Relaxed structures: P4/nmm SrHBr(001) on P212121 Rb2S5(001)

5 cells of SrHBr(001) on 2 of Rb2S5(001), with [120] along [110]; the film is strained by +2.4% and −1.5% in the plane and −0.3% along its normal. The learned potential PET-MAD placed the film on the substrate, for up to three pairs of terminations. DFT then relaxed up to 6 Å on each side of the interface, with the rest of the substrate held and the rest of the film rigid, and the same atoms of each slab alone.

The interface (30 Br, 30 H, 24 Rb, 60 S and 30 Sr atoms), relaxed in r2SCAN+rVV10:
174
Lattice="6.5602 6.8191 0 -6.5602 6.8191 0 0 0 60.48" pbc="T T F"
S -0.424 2.663 7.042
S -0.424 9.482 7.042
Rb -3.723 5.051 7.598
Rb 2.837 5.051 7.598
S -3.614 8.464 7.617
S 2.946 8.464 7.617
S -1.636 8.005 7.839
S 4.925 8.005 7.839
S -0.421 4.337 8.314
S -0.421 11.156 8.314
S 0.661 3.999 10.018
S 0.661 10.818 10.018
Rb -5.781 7.394 10.181
Rb 0.779 7.394 10.181
Rb -2.498 2.841 10.701
Rb -2.498 9.66 10.701
S -2.655 6.255 10.904
S 3.905 6.255 10.904
S -3.73 5.952 12.625
S 2.83 5.952 12.625
S 1.687 2.273 13.077
S 1.687 9.092 13.077
S -0.276 1.704 13.171
S -0.276 8.524 13.171
Rb -0.501 5.131 13.3
Rb -0.501 11.95 13.3
S -3.644 7.61 13.871
S 2.916 7.61 13.871
S -2.916 4.201 15.779
S 3.644 4.201 15.779
Rb 0.501 1.721 16.35
Rb 0.501 8.54 16.35
S 0.276 5.114 16.479
S 0.276 11.933 16.479
S -1.687 5.682 16.573
S 4.873 5.682 16.573
S -2.83 9.361 17.025
S 3.73 9.361 17.025
S 2.676 2.857 18.749
S 2.676 9.676 18.749
Rb -4.063 6.267 18.944
Rb 2.497 6.267 18.944
Rb -0.783 3.961 19.452
Rb -0.783 10.78 19.452
S -0.605 7.372 19.647
S 5.956 7.372 19.647
S 0.45 0.868 21.371
S 0.45 7.687 21.371
S 1.593 4.546 21.823
S 1.593 11.365 21.823
S -3.004 5.114 21.917
S 3.556 5.115 21.917
Rb -2.779 8.507 22.046
Rb 3.781 8.507 22.046
S 0.364 6.028 22.617
S 0.364 12.847 22.617
S -0.364 2.618 24.525
S -0.364 9.437 24.525
Rb -3.781 5.098 25.096
Rb 2.779 5.098 25.096
S -3.556 8.524 25.225
S 3.004 8.524 25.225
S -1.593 7.956 25.319
S 4.967 7.956 25.319
S -0.45 4.277 25.771
S -0.45 11.096 25.771
S 0.615 3.943 27.503
S 0.597 10.79 27.506
Rb 0.797 7.343 27.673
Rb -5.767 7.397 27.756
S -2.601 6.211 28.114
Rb -2.473 2.78 28.22
Rb -2.499 9.677 28.171
S 3.901 6.269 28.671
S -3.749 5.54 29.664
S 1.483 9.158 30.433
S 2.945 6.137 30.487
S -0.397 8.39 30.596
Rb -0.484 5.079 30.725
S -4.463 8.665 30.726
Rb -0.393 11.94 30.88
S 0.08 1.786 31.062
S -3.587 6.857 31.267
S 2.895 8.006 31.437
Br -2.495 4.069 33.76
Br 1.395 5.303 33.811
Br 5.368 6.572 33.926
Br 0.12 9.556 33.975
Br -3.767 8.119 34.184
Sr 0.103 2.609 35.003
Sr 2.74 8.07 34.993
Sr -5.1 5.342 35.206
Sr -1.167 6.718 35.164
Sr -2.501 10.805 35.228
H -1.855 1.936 36.382
H -0.532 4.649 36.437
H 0.816 7.388 36.432
H 2.043 3.335 36.482
H -3.117 5.989 36.501
H 3.374 6.046 36.452
H -5.816 7.393 36.473
H -1.797 8.758 36.527
H 2.144 10.104 36.453
H -0.52 11.494 36.531
Sr -2.477 3.96 37.816
Sr 1.43 5.344 37.815
Sr 5.362 6.724 37.801
Sr -3.819 8.079 37.774
Sr 0.157 9.436 37.811
Br 0.131 2.617 38.963
Br -5.117 5.344 38.963
Br -1.181 6.708 38.963
Br 2.755 8.072 38.963
Br -2.493 10.8 38.963
Br -2.493 3.981 41.152
Br 1.443 5.344 41.152
Br 5.379 6.708 41.152
Br -3.805 8.072 41.152
Br 0.131 9.436 41.152
Sr 0.131 2.617 42.31
Sr -5.117 5.344 42.31
Sr -1.181 6.708 42.31
Sr 2.755 8.072 42.31
Sr -2.493 10.8 42.31
H -1.837 1.935 43.667
H 2.099 3.299 43.667
H -0.525 4.662 43.667
H -3.149 6.026 43.667
H 3.411 6.026 43.667
H -5.773 7.39 43.667
H 0.787 7.39 43.667
H -1.837 8.754 43.667
H 2.099 10.118 43.667
H -0.525 11.482 43.667
Sr -2.493 3.981 45.024
Sr 1.443 5.344 45.024
Sr 5.379 6.708 45.024
Sr -3.805 8.072 45.024
Sr 0.131 9.436 45.024
Br 0.131 2.617 46.183
Br -5.117 5.344 46.183
Br -1.181 6.708 46.183
Br 2.755 8.072 46.183
Br -2.493 10.8 46.183
Br -2.493 3.981 48.372
Br 1.443 5.344 48.372
Br 5.379 6.708 48.372
Br -3.805 8.072 48.372
Br 0.131 9.436 48.372
Sr 0.137 2.619 49.541
Sr -5.111 5.347 49.541
Sr -1.175 6.711 49.541
Sr 2.761 8.075 49.541
Sr -2.487 10.802 49.541
H -1.832 1.935 50.886
H 2.104 3.299 50.886
H -0.525 4.669 50.884
H -3.144 6.027 50.886
H 3.411 6.032 50.884
H -5.773 7.396 50.884
H 0.792 7.391 50.886
H -1.837 8.76 50.884
H 2.099 10.124 50.884
H -0.52 11.482 50.886
Sr -2.493 3.984 52.215
Sr 1.443 5.348 52.215
Sr 5.379 6.712 52.215
Sr -3.805 8.076 52.215
Sr 0.131 9.44 52.215
Br 0.132 2.622 53.486
Br -5.116 5.35 53.486
Br -1.18 6.714 53.486
Br 2.756 8.078 53.486
Br -2.492 10.805 53.486

The strained slab of P4/nmm SrHBr(001) alone (30 Br, 30 H and 30 Sr atoms), relaxed in r2SCAN+rVV10:
90
Lattice="6.5602 6.8191 0 -6.5602 6.8191 0 0 0 33.6" pbc="T T F"
Br -2.475 3.918 7.007
Br 1.46 5.283 7.005
Br 5.397 6.646 7.007
Br -3.788 8.01 7.006
Br 0.149 9.374 7.007
Sr 0.15 2.558 8.252
Sr -1.162 6.648 8.252
Sr 2.773 8.013 8.252
Sr -2.475 10.74 8.251
Sr 1.461 12.104 8.252
H 2.117 3.238 9.59
H -0.507 4.602 9.59
H -3.131 5.964 9.59
H 3.429 5.965 9.591
H -5.755 7.329 9.591
H 0.805 7.329 9.59
H -1.819 8.693 9.591
H 4.741 8.693 9.59
H 2.117 10.057 9.591
H -0.507 11.42 9.59
Sr -2.475 3.92 10.933
Sr 1.461 5.283 10.936
Sr 5.397 6.647 10.934
Sr -3.787 8.011 10.935
Sr 0.149 9.374 10.935
Br 0.149 2.554 12.091
Br -1.163 6.645 12.091
Br 2.773 8.009 12.091
Br -2.475 10.736 12.091
Br 1.461 12.1 12.091
Br -2.475 3.917 14.28
Br 1.461 5.281 14.28
Br 5.397 6.645 14.28
Br -3.787 8.009 14.28
Br 0.149 9.373 14.28
Sr 0.149 2.554 15.439
Sr -1.163 6.645 15.439
Sr 2.773 8.009 15.439
Sr -2.475 10.736 15.439
Sr 1.461 12.1 15.439
H 2.117 3.236 16.796
H -0.507 4.599 16.796
H -3.131 5.963 16.796
H 3.429 5.963 16.796
H -5.755 7.327 16.796
H 0.805 7.327 16.796
H -1.819 8.691 16.796
H 4.741 8.691 16.796
H 2.117 10.055 16.796
H -0.507 11.418 16.796
Sr -2.475 3.917 18.153
Sr 1.461 5.281 18.153
Sr 5.397 6.645 18.153
Sr -3.787 8.009 18.153
Sr 0.149 9.373 18.153
Br 0.149 2.554 19.311
Br -1.163 6.645 19.311
Br 2.773 8.009 19.311
Br -2.475 10.736 19.311
Br 1.461 12.1 19.311
Br -2.475 3.917 21.5
Br 1.461 5.281 21.5
Br 5.397 6.645 21.5
Br -3.787 8.009 21.5
Br 0.149 9.373 21.5
Sr 0.155 2.556 22.669
Sr -1.157 6.648 22.669
Sr 2.779 8.011 22.669
Sr -2.47 10.739 22.669
Sr 1.467 12.103 22.669
H 2.121 3.236 24.014
H -0.507 4.606 24.013
H -3.127 5.964 24.014
H 3.429 5.969 24.013
H -5.755 7.333 24.013
H 0.809 7.328 24.014
H -1.819 8.697 24.013
H 4.745 8.691 24.014
H 2.117 10.061 24.013
H -0.503 11.419 24.014
Sr -2.475 3.921 25.343
Sr 1.461 5.285 25.343
Sr 5.397 6.649 25.343
Sr -3.787 8.013 25.343
Sr 0.149 9.377 25.343
Br 0.15 2.559 26.614
Br -1.162 6.651 26.614
Br 2.774 8.014 26.614
Br -2.474 10.742 26.614
Br 1.462 12.106 26.614
